Relaxed point defects in TeSe3Mg4 (Pmn21)

Each is one defect in a periodic cell, named by the atoms that it adds and removes. Nearby atoms may have rearranged, and its site needn't be the most stable one. Unless it was free, the lattice is the bulk crystal's, which may come from another functional.

One interstitial Te atom (Mg32Se24Te9, charge -2), loosely relaxed in r2SCAN+rVV10:
65
Lattice="-8.5647 0 6.0071 8.5647 0 6.0071 0 17.2315 0" pbc="T T T"
Se 0.457 9.821 0.509
Mg -2.031 5.532 1.44
Mg -2.061 1.195 1.509
Mg 2.232 1.276 1.603
Mg 2.498 9.585 1.853
Se -2.013 3.359 2.839
Te 2.168 15.998 2.843
Se 2.302 3.483 2.898
Se -2.217 7.616 2.911
Se -2.22 11.626 2.935
Te -2.174 16.029 2.895
Se 2.15 11.781 3.201
Se 1.936 7.607 3.374
Mg -4.295 3.195 4.006
Mg 0.14 3.48 4.261
Mg -4.409 11.649 4.347
Mg 4.395 3.639 4.366
Mg -4.308 7.551 4.426
Mg -0.121 11.598 4.455
Mg 0.016 15.894 4.529
Mg -0.26 7.638 4.575
Mg 4.281 11.766 4.589
Mg -4.35 15.919 4.564
Mg 4.245 15.947 4.646
Mg 4.277 7.753 4.725
Se -4.393 5.182 5.454
Te -0.021 1.133 5.775
Te -4.212 1.118 5.871
Te 4.312 1.221 5.868
Se -0.009 5.415 5.91
Se -4.279 9.68 5.947
Se -4.406 13.75 5.874
Se -0.082 13.758 5.91
Se 8.473 13.654 5.967
Se -8.361 5.514 6.13
Se 4.32 5.527 6.11
Se 4.208 13.844 6.097
Se -0.264 9.652 6.167
Se 3.992 9.817 6.267
Mg -2.277 4.942 6.966
Mg 6.495 9.594 7.176
Mg -2.263 13.838 7.274
Mg 2.101 5.506 7.439
Mg -6.502 13.581 7.389
Mg 2 13.636 7.427
Mg 6.39 13.684 7.45
Mg 2.093 1.157 7.475
Mg -2.068 1.174 7.621
Mg -5.977 5.746 7.567
Mg 1.864 9.645 7.604
Mg -2.332 9.559 7.782
Te -3.38 6.912 8.31
Se 2.043 3.316 8.788
Se -2.35 11.974 8.91
Te 2.067 16.008 8.88
Se -2.026 3.313 8.97
Se 2.033 7.527 9.046
Te -2.159 16.029 8.956
Se 1.882 11.712 9.101
Se -1.818 9.048 10.393
Mg 0.101 3.559 10.45
Mg -0.317 11.356 10.537
Mg -0.017 15.847 10.668
Mg 0.276 7.789 10.939
Te 0.103 1.144 11.881

One interstitial Te atom (Mg32Se24Te9, charge -1, atomic moments summing to 0.6 μB), relaxed in r2SCAN+rVV10:
65
Lattice="-8.5647 0 6.0071 8.5647 0 6.0071 0 17.2315 0" pbc="T T T"
Se 0.293 9.821 0.383
Mg -2.09 1.214 1.587
Mg 2.219 1.254 1.619
Mg 2.38 9.679 1.732
Se -2.053 3.398 2.904
Se 2.305 3.452 2.927
Se -2.197 7.588 2.926
Se -2.243 11.639 2.944
Te -2.178 16.022 2.917
Te 2.146 16.012 2.889
Se 2.099 11.798 3.142
Se 1.994 7.614 3.204
Mg -4.302 3.266 4.138
Mg 0.135 3.448 4.272
Mg 4.39 3.548 4.405
Mg -4.282 7.582 4.434
Mg -0.138 11.645 4.444
Mg -4.419 11.704 4.352
Mg -0.18 7.621 4.514
Mg 4.213 11.786 4.56
Mg -4.342 15.93 4.593
Mg -0.009 15.906 4.573
Mg 4.223 7.708 4.659
Mg 4.234 15.951 4.666
Se -4.364 5.277 5.626
Te -0.014 1.146 5.828
Te -4.221 1.131 5.903
Te 4.308 1.197 5.92
Se 0.071 5.425 5.878
Se -4.329 9.71 5.932
Se -4.397 13.76 5.914
Se -0.101 13.756 5.941
Se 8.468 13.689 5.971
Se -8.393 5.469 6.119
Se 4.326 5.519 6.052
Se -0.198 9.648 6.092
Se 4.194 13.834 6.089
Se 4.025 9.79 6.185
Mg -2.139 4.895 7.003
Mg 6.415 9.589 7.267
Mg -2.261 13.805 7.331
Mg 2.145 5.489 7.439
Mg 6.505 5.516 7.436
Mg -6.514 13.657 7.388
Mg 1.996 13.687 7.429
Mg 6.374 13.696 7.444
Mg 2.103 1.183 7.539
Mg -6.139 5.635 7.546
Mg -2.08 1.146 7.643
Mg -2.29 9.63 7.641
Mg 1.908 9.648 7.573
Te -3.141 7.005 8.247
Se 2.079 3.353 8.854
Te 2.068 16.023 8.92
Se -2.032 3.289 8.996
Se 2.1 7.53 9.024
Se -2.339 11.895 8.961
Te -2.175 16.007 8.981
Se 1.912 11.72 9.057
Se -1.826 8.753 10.243
Mg 0.091 3.501 10.462
Mg -0.249 11.49 10.491
Mg -0.03 15.884 10.686
Mg 0.32 7.694 10.879
Te 0.068 1.146 11.938

One interstitial Mg atom (Mg33Se24Te8, charge +2), loosely relaxed in r2SCAN+rVV10:
65
Lattice="-8.5647 0 6.0071 8.5647 0 6.0071 0 17.2315 0" pbc="T T T"
Se -0.007 5.535 0.02
Se -0.009 9.646 0.023
Mg 2.023 13.612 1.453
Mg -2.141 1.328 1.651
Mg 2.047 1.372 1.68
Te -2.037 16.043 2.861
Se -2.145 3.466 3.019
Se 2.149 3.494 3.011
Se -2.14 7.574 3.034
Se 2.145 7.568 3.022
Se -2.151 11.704 3.023
Se 2.148 11.659 3.016
Te 2.086 16.038 3.006
Mg -4.279 15.951 4.321
Mg 4.284 3.547 4.442
Mg -4.281 3.603 4.395
Mg 0.002 3.562 4.424
Mg -0.002 11.643 4.441
Mg -4.281 11.663 4.436
Mg -4.282 7.608 4.476
Mg 0.008 7.59 4.476
Mg 4.283 7.589 4.476
Mg 4.283 11.661 4.463
Mg -0.115 15.961 4.8
Mg 4.283 15.965 4.82
Te 0.015 1.216 5.932
Te -4.28 1.107 5.963
Te 4.284 1.214 5.957
Se -4.282 5.533 6.027
Se 0.009 5.534 6.027
Se 4.283 5.535 6.029
Se 0.01 9.646 6.03
Se 4.283 9.645 6.028
Se -4.282 9.684 6.029
Se 0.024 13.729 5.971
Se 4.283 13.736 6
Se -4.28 13.912 6.043
Mg 2.15 13.672 7.421
Mg 6.418 13.672 7.419
Mg -6.432 5.546 7.455
Mg -2.131 5.545 7.455
Mg 2.148 5.54 7.467
Mg 6.419 5.54 7.467
Mg -6.432 9.592 7.468
Mg -2.131 9.592 7.468
Mg 2.151 9.611 7.483
Mg 6.415 9.611 7.484
Mg -2.018 13.613 7.461
Mg -4.28 16.05 7.465
Mg 2.145 1.327 7.659
Mg -2.041 1.369 7.69
Te 2.043 16.043 8.873
Se -2.146 3.494 9.019
Se 2.148 3.467 9.026
Se -2.144 7.568 9.029
Se 2.14 7.573 9.04
Se -2.146 11.659 9.024
Se 2.153 11.703 9.03
Te -2.085 16.037 9.014
Mg 0.002 3.563 10.431
Mg 0.004 11.642 10.448
Mg -0.007 7.59 10.483
Mg 0.117 15.961 10.809
Te -0.011 1.217 11.939
Se -0.019 13.729 11.978

One interstitial Mg atom (Mg33Se24Te8, charge +1, atomic moments summing to 0.2 μB), relaxed in r2SCAN+rVV10:
65
Lattice="-8.5647 0 6.0071 8.5647 0 6.0071 0 17.2315 0" pbc="T T T"
Se 0.005 5.536 0.014
Se 0.013 9.626 0.014
Mg -2.14 1.242 1.73
Mg 2.057 1.322 1.656
Se -2.145 3.47 2.988
Se 2.148 3.481 2.999
Se -2.141 7.571 3.001
Se 2.144 7.581 3.008
Se -2.133 11.679 2.989
Se 2.157 11.736 2.957
Te -2.191 16.027 3.059
Te 2.047 16.047 3.101
Mg 4.285 3.539 4.43
Mg -4.251 3.594 4.421
Mg -0.008 3.576 4.399
Mg 0.015 11.658 4.4
Mg 4.283 11.683 4.432
Mg -4.277 7.6 4.456
Mg 0.003 7.6 4.457
Mg 4.28 7.594 4.46
Mg -4.229 11.644 4.453
Mg -4.576 15.914 4.475
Mg 4.249 15.97 4.835
Mg -0.121 15.976 4.891
Te -0.018 1.283 5.948
Te -4.247 1.217 5.99
Te 4.328 1.238 5.968
Se 4.272 5.542 6.011
Se -4.274 5.556 6.025
Se 0.009 5.551 6.01
Se -4.273 9.64 6.023
Se 0.02 9.653 6.005
Se 4.272 9.652 6.002
Se 0.023 13.686 5.976
Se 4.317 13.723 5.999
Se 8.485 13.717 5.974
Se -4.179 13.752 6.063
Mg 6.417 5.526 7.439
Mg 6.418 9.619 7.443
Mg 2.169 13.637 7.376
Mg -6.522 13.742 7.358
Mg -4.388 16.026 7.396
Mg -6.422 5.538 7.457
Mg -2.125 5.534 7.452
Mg 2.143 5.532 7.464
Mg -6.417 9.631 7.472
Mg -2.12 9.595 7.454
Mg 2.152 9.63 7.479
Mg -1.999 13.597 7.493
Mg 6.412 13.738 7.483
Mg 2.157 1.383 7.606
Mg -2.064 1.35 7.733
Te 2.006 16.062 8.669
Se -2.13 3.51 9.036
Se 2.16 3.484 9.042
Se -2.135 7.564 9.023
Se 2.144 7.577 9.021
Se -2.12 11.62 9.041
Se 2.179 11.7 9.043
Te -2.122 16.023 9.018
Mg 0.011 3.53 10.458
Mg 0.005 7.582 10.472
Mg 0.02 11.648 10.465
Mg 0.375 15.946 10.858
Te -0.047 1.199 11.961

Se in place of one Mg atom (Mg31Se25Te8, charge +2), loosely relaxed in r2SCAN+rVV10:
64
Lattice="-8.5647 0 6.0071 8.5647 0 6.0071 0 17.2315 0" pbc="T T T"
Se 0.002 5.523 0.011
Se 0.003 9.658 0.008
Mg -2.098 1.42 1.633
Mg 2.102 1.426 1.635
Se -2.171 3.509 3.021
Se 2.176 3.513 3.024
Se -2.135 7.58 3.02
Se 2.138 7.58 3.021
Se -2.157 11.686 3.022
Se 2.164 11.683 3.024
Te -2.148 16.094 2.989
Te 2.157 16.093 2.978
Mg 0.002 3.66 4.334
Mg -4.326 3.527 4.436
Mg 4.332 3.524 4.437
Mg 0.003 11.584 4.396
Mg -4.284 7.594 4.46
Mg 0.001 7.59 4.471
Mg 4.287 7.592 4.461
Mg -4.31 11.681 4.454
Mg 4.318 11.679 4.455
Se 0.011 16.038 4.636
Mg 4.366 15.95 4.785
Mg -4.356 15.953 4.796
Te 0.003 1.298 5.928
Te -4.305 1.186 5.99
Te 4.309 1.178 5.986
Se -4.288 5.527 6.006
Se 0 5.527 6.031
Se 4.291 5.524 6.006
Se 0.002 9.637 6.03
Se -4.285 9.653 6.01
Se 4.29 9.651 6.011
Se 0.004 13.653 5.992
Se -4.317 13.757 6.034
Se 4.324 13.758 6.03
Mg -6.417 5.564 7.447
Mg 6.42 5.563 7.447
Mg -6.464 13.618 7.423
Mg 6.471 13.626 7.424
Mg -2.176 13.686 7.442
Mg 2.185 13.686 7.441
Mg -2.155 5.526 7.453
Mg 2.156 5.527 7.452
Mg -6.419 9.61 7.462
Mg -2.149 9.608 7.466
Mg 2.153 9.609 7.466
Mg 6.424 9.611 7.462
Mg -2.192 1.257 7.712
Mg 2.199 1.26 7.712
Te -2.172 16.017 8.94
Te 2.19 16.019 8.939
Se -2.112 3.44 8.988
Se 2.117 3.442 8.988
Se -2.141 7.562 9.016
Se 2.143 7.563 9.015
Se -2.124 11.691 9.002
Se 2.131 11.692 9.002
Mg 0.002 3.524 10.446
Mg 0.001 7.592 10.47
Mg 0.003 11.681 10.454
Mg 0.009 15.941 10.645
Te 0.004 1.159 11.949
Se 0.004 13.78 12

Se in place of one Mg atom (Mg31Se25Te8, charge -2), loosely relaxed in r2SCAN+rVV10:
64
Lattice="-8.5647 0 6.0071 8.5647 0 6.0071 0 17.2315 0" pbc="T T T"
Mg 2.104 13.902 1.513
Mg 2.212 1.204 1.706
Mg -2.062 1.252 1.721
Se -2.191 7.58 2.909
Se 2.1 7.609 2.92
Se -2.177 11.671 2.935
Se -2.104 3.501 2.986
Se 2.166 3.485 2.973
Se 2.048 11.775 3.01
Te -2.09 16.038 2.975
Te 2 16.118 3.057
Mg -4.261 3.481 4.394
Mg 4.301 3.458 4.406
Mg -4.316 7.641 4.407
Mg -0.051 7.587 4.384
Mg 4.231 7.624 4.405
Mg 4.197 11.792 4.436
Mg 0.039 3.436 4.48
Mg -0.091 11.963 4.51
Mg -4.167 11.735 4.572
Mg 4.217 16.027 4.558
Mg -4.157 15.991 4.739
Se -0.693 14.479 5.1
Te 0.044 1.122 5.842
Se 4.27 5.545 5.94
Se -4.283 5.557 5.941
Se -0.089 9.625 5.899
Se 4.201 9.682 5.944
Te -8.508 1.244 5.974
Te 4.365 1.21 5.994
Te -4.217 1.253 5.998
Se -0.005 5.552 5.958
Se -4.297 9.627 6.046
Se 4.391 13.847 5.962
Se -4.355 13.794 6.069
Se 0.408 13.021 6.859
Mg -2.053 13.84 7.284
Mg -6.413 5.51 7.418
Mg -2.142 5.524 7.413
Mg 2.131 5.547 7.412
Mg 6.415 5.497 7.394
Mg -6.493 9.747 7.445
Mg 6.364 9.666 7.381
Mg 2.043 9.768 7.398
Mg 6.486 13.787 7.441
Mg -2.142 9.68 7.476
Mg -1.978 1.298 7.597
Mg 2.099 1.308 7.556
Mg 2.567 13.839 7.727
Se 2.111 7.635 8.932
Te -2.119 16.088 8.949
Se -2.114 3.492 8.98
Se 2.161 3.499 8.96
Se -2.161 7.58 8.987
Se -2.247 11.749 8.993
Te 2.225 16.191 9.077
Se 2.293 11.634 9.168
Mg -0.022 11.822 10.345
Mg 0.026 3.499 10.407
Mg -0.005 7.632 10.431
Mg 0 16.006 10.67
Se -0.046 9.716 11.934
Se 0.009 5.559 11.964
Se 0.026 13.802 11.976

Se in place of one Mg atom (Mg31Se25Te8, charge -4), relaxed in r2SCAN+rVV10:
64
Lattice="-8.5647 0 6.0071 8.5647 0 6.0071 0 17.2315 0" pbc="T T T"
Se 0.022 5.496 0.037
Se 0.054 9.668 0.046
Mg 2.152 1.315 1.514
Te -2.383 16.053 2.628
Te 2.139 16.047 2.739
Se 2.173 11.734 2.84
Se -2.161 3.452 2.883
Se 2.127 3.461 2.869
Se -2.136 11.709 2.882
Se -2.006 7.556 2.991
Se 2.15 7.585 2.951
Mg -0.169 16.018 4.178
Mg -0.014 3.322 4.299
Mg 0.016 11.992 4.261
Mg 4.226 11.615 4.427
Mg -4.174 3.552 4.499
Mg 4.162 3.58 4.456
Mg 4.149 7.589 4.488
Mg -4.132 11.65 4.535
Mg -4.421 15.955 4.492
Mg -3.977 7.584 4.554
Mg 4.11 15.933 4.677
Se -0.206 14.142 5.739
Te -0.126 0.908 5.765
Te -4.234 1.142 5.893
Te 4.047 1.212 5.904
Se 4.033 13.693 5.941
Se -4.235 13.824 5.924
Se 8.489 13.781 5.953
Se -4.023 5.521 6.117
Se 4.127 5.549 6.085
Se 4.204 9.635 6.075
Se -3.957 9.655 6.122
Se 0.07 7.642 6.536
Se 0.368 11.015 6.487
Se 0.102 4.19 6.58
Mg 1.748 13.215 7.254
Mg -6.413 13.71 7.257
Mg 6.247 13.654 7.253
Mg -6.295 5.625 7.409
Mg 6.358 5.62 7.428
Mg -1.685 5.81 7.407
Mg 1.835 5.805 7.427
Mg -6.253 9.544 7.416
Mg -1.599 9.479 7.439
Mg -2.115 13.734 7.415
Mg 6.273 1.347 7.474
Mg 1.947 9.325 7.488
Mg 6.41 9.512 7.455
Mg 1.875 1.459 7.621
Mg -2.101 1.398 7.65
Te 1.997 15.957 8.786
Te -2.269 16.08 8.997
Se -2.243 3.503 9.12
Se -2.155 11.712 9.056
Se 2.243 3.489 9.171
Se 2.279 11.601 9.243
Se 2.344 7.534 9.348
Se -2.182 7.616 9.277
Mg -0.007 3.551 10.391
Mg 0.052 7.585 10.533
Mg 0.029 11.664 10.455
Mg -0.042 15.952 10.582
Te -0.054 1.179 11.9

Se in place of one Mg atom (Mg31Se25Te8, charge +1, atomic moments summing to 0.6 μB), relaxed in r2SCAN+rVV10:
64
Lattice="-8.5647 0 6.0071 8.5647 0 6.0071 0 17.2315 0" pbc="T T T"
Se 0.002 9.645 0.009
Mg -2.146 1.37 1.607
Mg 2.15 1.375 1.603
Te -2.23 16.07 2.882
Te 2.249 16.073 2.872
Se -2.143 3.483 3.002
Se 2.149 3.484 3.003
Se -2.138 7.564 3.008
Se 2.142 7.564 3.008
Se -2.136 11.661 3.032
Se 2.14 11.66 3.034
Se 0.013 16.443 4.318
Mg -4.284 3.53 4.429
Mg 4.291 3.526 4.431
Mg 0.002 3.617 4.392
Mg -4.277 7.596 4.466
Mg 0.002 7.601 4.461
Mg 4.28 7.595 4.466
Mg -4.287 11.692 4.46
Mg 0.002 11.669 4.497
Mg 4.292 11.691 4.462
Mg -4.314 15.927 4.796
Mg 4.327 15.924 4.791
Te -4.257 1.197 5.948
Te 4.262 1.191 5.949
Se -8.563 5.521 6.006
Se -4.277 5.53 6.01
Se 4.281 5.527 6.01
Se 0.002 5.556 6.026
Se -4.278 9.647 6.017
Se 0.002 9.617 6.032
Se 4.282 9.645 6.018
Se 0.001 13.694 6.005
Te 0.003 1.396 6.08
Se -4.288 13.735 6.057
Se 4.293 13.736 6.056
Mg -6.42 5.536 7.443
Mg 6.424 5.536 7.442
Mg -6.453 13.605 7.427
Mg 6.459 13.607 7.426
Mg -2.09 13.668 7.424
Mg 2.093 13.669 7.421
Mg -2.143 5.519 7.461
Mg 2.147 5.519 7.46
Mg -6.419 9.614 7.467
Mg -2.139 9.617 7.478
Mg 2.143 9.617 7.478
Mg 6.423 9.613 7.466
Mg -2.213 1.238 7.76
Mg 2.218 1.24 7.76
Se -2.133 3.454 9.013
Se 2.139 3.455 9.014
Se -2.144 7.559 9.023
Se 2.148 7.56 9.023
Se -2.141 11.677 9.029
Se 2.146 11.678 9.027
Te -2.181 15.992 8.977
Te 2.198 15.992 8.976
Mg 0.003 3.5 10.45
Mg 0.002 7.59 10.469
Mg 0.003 11.681 10.453
Mg 0.009 15.935 10.654
Te 0.002 1.158 11.96
Se 0.003 13.762 12.006

Se in place of one Mg atom (Mg31Se25Te8, charge -1, atomic moments summing to 0.6 μB), loosely relaxed in r2SCAN+rVV10:
64
Lattice="-8.5647 0 6.0071 8.5647 0 6.0071 0 17.2315 0" pbc="T T T"
Mg -2.086 1.41 1.64
Mg 2.119 1.251 1.766
Te -2.203 16.122 2.761
Se -2.139 3.529 3.041
Se 2.121 3.494 3.017
Se -2.164 7.581 2.968
Se 2.128 7.585 2.962
Se -2.167 11.67 2.955
Se 2.146 11.745 2.967
Te 2.024 16.028 3.057
Mg -4.303 3.462 4.443
Mg 4.277 3.486 4.413
Mg -4.298 7.61 4.443
Mg -0.016 7.597 4.428
Mg 4.265 7.604 4.424
Mg -0.023 11.931 4.393
Mg 0.002 3.467 4.531
Mg -4.208 11.714 4.519
Mg 4.246 11.727 4.458
Se -0.481 14.792 4.506
Mg -4.167 16.034 4.689
Mg 4.221 15.998 4.702
Te -0.001 1.114 5.842
Se -0.015 9.669 5.905
Te 4.292 1.233 6.001
Se -4.299 5.534 5.983
Se 4.277 5.54 5.972
Se -0.007 5.57 6.007
Se -4.264 9.641 6.032
Se 4.246 9.651 5.98
Se -8.499 13.788 5.994
Se -4.188 13.818 6.012
Se 4.35 13.778 5.995
Te -4.286 1.214 6.059
Se 0.203 13.284 6.542
Mg -6.435 5.507 7.441
Mg -2.152 5.527 7.441
Mg 2.139 5.539 7.439
Mg 6.408 5.521 7.438
Mg 6.398 9.631 7.422
Mg -2.089 9.673 7.447
Mg 2.088 9.703 7.423
Mg 6.495 13.732 7.43
Mg -6.354 13.819 7.444
Mg -6.433 9.674 7.456
Mg -2.087 13.786 7.518
Mg -2.015 1.311 7.608
Mg 2.038 1.308 7.582
Mg 2.4 13.799 7.644
Se -2.135 3.484 8.998
Se 2.145 3.483 8.98
Se -2.142 7.595 8.988
Se 2.13 7.615 8.974
Te -2.173 16.109 9.01
Te 2.186 16.146 9.049
Se -2.168 11.694 9.057
Se 2.235 11.67 9.105
Mg 0.012 3.522 10.411
Mg -0.001 7.61 10.448
Mg 0.02 11.752 10.439
Mg -0.01 15.992 10.693
Te 0.049 1.243 11.968
Se -0.011 5.548 11.993
Se -0.007 9.672 11.989

Te in place of one Mg atom (Mg31Se24Te9, charge +4), relaxed in r2SCAN+rVV10:
64
Lattice="-8.5647 0 6.0071 8.5647 0 6.0071 0 17.2315 0" pbc="T T T"
Se -0.001 5.521 0.047
Se 0.002 9.657 0.032
Se 0.004 13.779 0.024
Mg -2.119 1.465 1.607
Mg 2.121 1.467 1.612
Te -2.383 16.075 2.942
Te 2.397 16.079 2.94
Se -2.198 3.51 3.025
Se 2.197 3.517 3.022
Se -2.179 11.665 3.033
Se 2.184 11.669 3.033
Se -2.131 7.576 3.061
Se 2.134 7.58 3.06
Mg 0 3.792 4.214
Mg 0.003 11.507 4.297
Mg -4.35 3.579 4.434
Mg 4.351 3.582 4.428
Mg -4.339 11.618 4.436
Mg 4.346 11.621 4.436
Mg -4.288 7.591 4.477
Mg 0.002 7.61 4.487
Mg 4.292 7.593 4.476
Te 0.013 16.026 4.505
Mg -4.49 15.946 4.872
Mg 4.501 15.949 4.872
Te 0.01 1.263 5.908
Se 0.004 13.773 5.9
Te -4.289 1.194 5.963
Te 4.294 1.199 5.956
Se -4.289 5.532 6.028
Se 4.291 5.532 6.027
Se -4.294 9.642 6.031
Se 4.299 9.644 6.03
Se -4.333 13.721 5.989
Se 4.341 13.724 5.988
Se 0.002 5.496 6.064
Se 0.002 9.692 6.069
Mg 6.449 13.549 7.405
Mg -6.441 13.553 7.406
Mg -2.25 13.654 7.429
Mg 2.258 13.651 7.43
Mg -2.172 5.549 7.473
Mg 2.175 5.547 7.472
Mg -6.413 5.597 7.457
Mg 6.413 5.592 7.458
Mg -6.423 9.58 7.473
Mg -2.173 9.592 7.488
Mg 2.178 9.589 7.486
Mg 6.427 9.576 7.472
Mg -2.24 1.308 7.741
Mg 2.256 1.302 7.748
Te -2.135 16.025 8.879
Te 2.153 16.019 8.881
Se -2.091 3.457 9
Se 2.095 3.455 9
Se -2.135 7.564 9.04
Se 2.138 7.562 9.041
Se -2.096 11.701 8.99
Se 2.103 11.697 8.99
Mg 0.002 3.542 10.483
Mg 0.001 7.588 10.497
Mg 0.003 11.663 10.479
Mg 0.005 15.917 10.698
Te 0.003 1.128 11.969

Te in place of one Mg atom (Mg31Se24Te9, charge +3, atomic moments summing to 0.6 μB), relaxed in r2SCAN+rVV10:
64
Lattice="-8.5647 0 6.0071 8.5647 0 6.0071 0 17.2315 0" pbc="T T T"
Se 0.002 5.523 0.027
Se 0.003 9.655 0.022
Mg -2.118 1.453 1.602
Mg 2.122 1.456 1.602
Te -2.272 16.082 2.937
Te 2.281 16.083 2.937
Se -2.185 3.517 3.011
Se 2.189 3.519 3.011
Se -2.131 7.579 3.038
Se 2.135 7.58 3.038
Se -2.168 11.671 3.02
Se 2.174 11.672 3.021
Mg 0.001 3.746 4.256
Mg 0.003 11.515 4.333
Mg -4.328 3.559 4.436
Mg 4.332 3.559 4.435
Mg -4.281 7.593 4.47
Mg 0.002 7.598 4.477
Mg 4.286 7.593 4.47
Mg -4.316 11.647 4.451
Mg 4.323 11.648 4.451
Te 0.005 16.038 4.637
Mg -4.437 15.95 4.809
Mg 4.448 15.95 4.808
Te -4.285 1.188 5.96
Te 4.289 1.187 5.959
Te 0.009 1.398 5.963
Se -4.281 5.534 6.019
Se 0.002 5.519 6.048
Se 4.285 5.533 6.018
Se -4.283 9.646 6.023
Se 4.289 9.646 6.023
Se 0.004 13.602 5.989
Se -4.316 13.744 6.005
Se 4.323 13.745 6.005
Se -8.561 13.781 6.007
Se 0.003 9.653 6.056
Mg -6.412 5.584 7.444
Mg 6.415 5.582 7.444
Mg -6.448 13.577 7.399
Mg 6.456 13.577 7.4
Mg -2.16 5.539 7.468
Mg 2.164 5.538 7.467
Mg -6.418 9.592 7.463
Mg -2.16 9.595 7.484
Mg 2.165 9.594 7.484
Mg 6.424 9.591 7.463
Mg -2.221 13.658 7.455
Mg 2.229 13.656 7.455
Mg -2.226 1.296 7.734
Mg 2.237 1.291 7.742
Te -2.144 16.026 8.895
Te 2.155 16.021 8.899
Se -2.107 3.457 9.005
Se 2.112 3.457 9.005
Se -2.139 7.562 9.035
Se 2.143 7.56 9.034
Se -2.116 11.684 9.01
Se 2.123 11.682 9.01
Mg 0.002 3.527 10.469
Mg 0.002 7.589 10.484
Mg 0.004 11.67 10.471
Mg 0.003 15.932 10.662
Te 0.002 1.141 11.961

Te in place of one Mg atom (Mg31Se24Te9, charge +1, atomic moments summing to 0.6 μB), loosely relaxed in r2SCAN+rVV10:
64
Lattice="-8.5647 0 6.0071 8.5647 0 6.0071 0 17.2315 0" pbc="T T T"
Mg 2.083 1.426 1.567
Mg -2.148 1.276 1.672
Te 2.279 16.113 2.828
Se -2.17 3.476 2.966
Se 2.159 3.514 2.985
Se -2.14 7.571 2.983
Se 2.138 7.584 2.989
Se -2.175 11.686 2.985
Se 2.136 11.692 3.001
Te -2.076 16.048 3.006
Mg -0.016 3.673 4.307
Mg -4.271 3.519 4.448
Mg 4.291 3.506 4.442
Mg -4.277 7.596 4.441
Mg -0.002 7.585 4.438
Mg 4.276 7.593 4.445
Mg -0.029 11.565 4.381
Mg -4.288 11.69 4.465
Mg 4.273 11.695 4.465
Mg -4.267 15.942 4.682
Mg 4.362 15.955 4.711
Te 0.489 16.026 5.076
Te -4.298 1.175 5.953
Te 4.262 1.177 5.97
Se -4.268 5.543 5.997
Se 4.268 5.533 5.991
Se 0 5.553 6.01
Se -4.276 9.642 6.005
Se -0.004 9.6 6.01
Se 4.265 9.642 6
Se 8.561 9.654 6.005
Se -4.335 13.764 6.014
Se 4.269 13.768 6.007
Se 8.523 13.763 5.985
Te -0.009 1.524 6.068
Se -0.036 13.443 6.127
Mg 6.407 5.533 7.421
Mg -6.413 5.558 7.419
Mg -6.421 9.63 7.445
Mg 6.409 9.625 7.441
Mg -6.494 13.648 7.394
Mg -2.143 5.527 7.45
Mg 2.145 5.52 7.452
Mg -2.143 9.609 7.463
Mg 2.136 9.616 7.466
Mg -2.23 13.673 7.47
Mg 2.159 13.667 7.479
Mg 6.413 13.724 7.451
Mg -2.23 1.268 7.733
Mg 2.19 1.305 7.755
Te -2.108 16.015 8.937
Te 2.171 16.028 8.949
Se -2.149 3.471 9.004
Se 2.151 3.493 9.042
Se -2.14 7.564 9.015
Se 2.14 7.565 9.01
Se -2.167 11.66 9.024
Se 2.141 11.659 9.04
Mg -0.01 3.52 10.433
Mg -0.018 11.693 10.449
Mg 0.002 7.595 10.466
Mg 0.031 15.944 10.666
Te -0.048 1.183 11.928
Se -0.003 5.532 12.01

Mg in place of one Se atom (Mg33Se23Te8, charge +4), relaxed in r2SCAN+rVV10:
64
Lattice="-8.5647 0 6.0071 8.5647 0 6.0071 0 17.2315 0" pbc="T T T"
Te -0.009 1.208 0.111
Mg -2.177 1.258 1.762
Mg 2.16 1.253 1.765
Se 1.972 7.639 2.871
Se -1.961 7.651 2.866
Se -1.96 11.62 2.86
Se 1.976 11.629 2.863
Se -2.149 3.527 3.015
Se 2.133 3.529 3.01
Mg 0.013 9.648 3.023
Te -2.137 15.963 2.996
Te 2.121 15.951 2.99
Mg -4.285 3.405 4.443
Mg -0.007 3.391 4.417
Mg 4.269 3.406 4.439
Mg -4.261 7.474 4.365
Mg 4.258 7.457 4.376
Mg -4.253 11.837 4.353
Mg 4.256 11.855 4.361
Mg 0.006 7.232 4.641
Mg 0.01 12.119 4.595
Mg -0.006 16.024 4.71
Mg -4.281 16.052 4.693
Mg 4.264 16.05 4.689
Se -4.109 9.657 5.719
Se 0.011 9.668 5.7
Se 4.117 9.658 5.712
Se -4.315 5.522 5.935
Se 4.306 5.514 5.949
Se -4.316 13.778 5.927
Se 4.316 13.786 5.943
Te -0.01 1.182 6.003
Te -4.274 1.196 6.061
Te 4.26 1.197 6.056
Se -0.005 5.337 6.159
Se -0.002 13.916 6.234
Mg -6.461 5.418 7.32
Mg 6.456 5.417 7.33
Mg -2.049 9.651 7.261
Mg 2.067 9.651 7.274
Mg -6.452 13.807 7.306
Mg 6.455 13.814 7.32
Mg -2.26 5.363 7.423
Mg 2.245 5.361 7.431
Mg -2.294 13.877 7.43
Mg 2.287 13.879 7.439
Mg -2.119 1.261 7.728
Mg 2.105 1.262 7.724
Mg -5.545 9.625 7.711
Mg 5.608 9.629 7.657
Se -2.24 7.604 8.806
Se 2.227 7.601 8.811
Se -2.233 11.674 8.831
Se 2.226 11.676 8.837
Se 2.129 3.446 9.072
Se -2.145 3.45 9.07
Te -2.13 16.051 9.059
Te 2.116 16.057 9.061
Mg -0.004 12.448 9.777
Mg -0.007 7.036 9.875
Mg -0.008 3.381 10.486
Mg -0.007 16.059 10.787
Se -0.007 5.588 11.899
Se -0.004 13.711 11.918
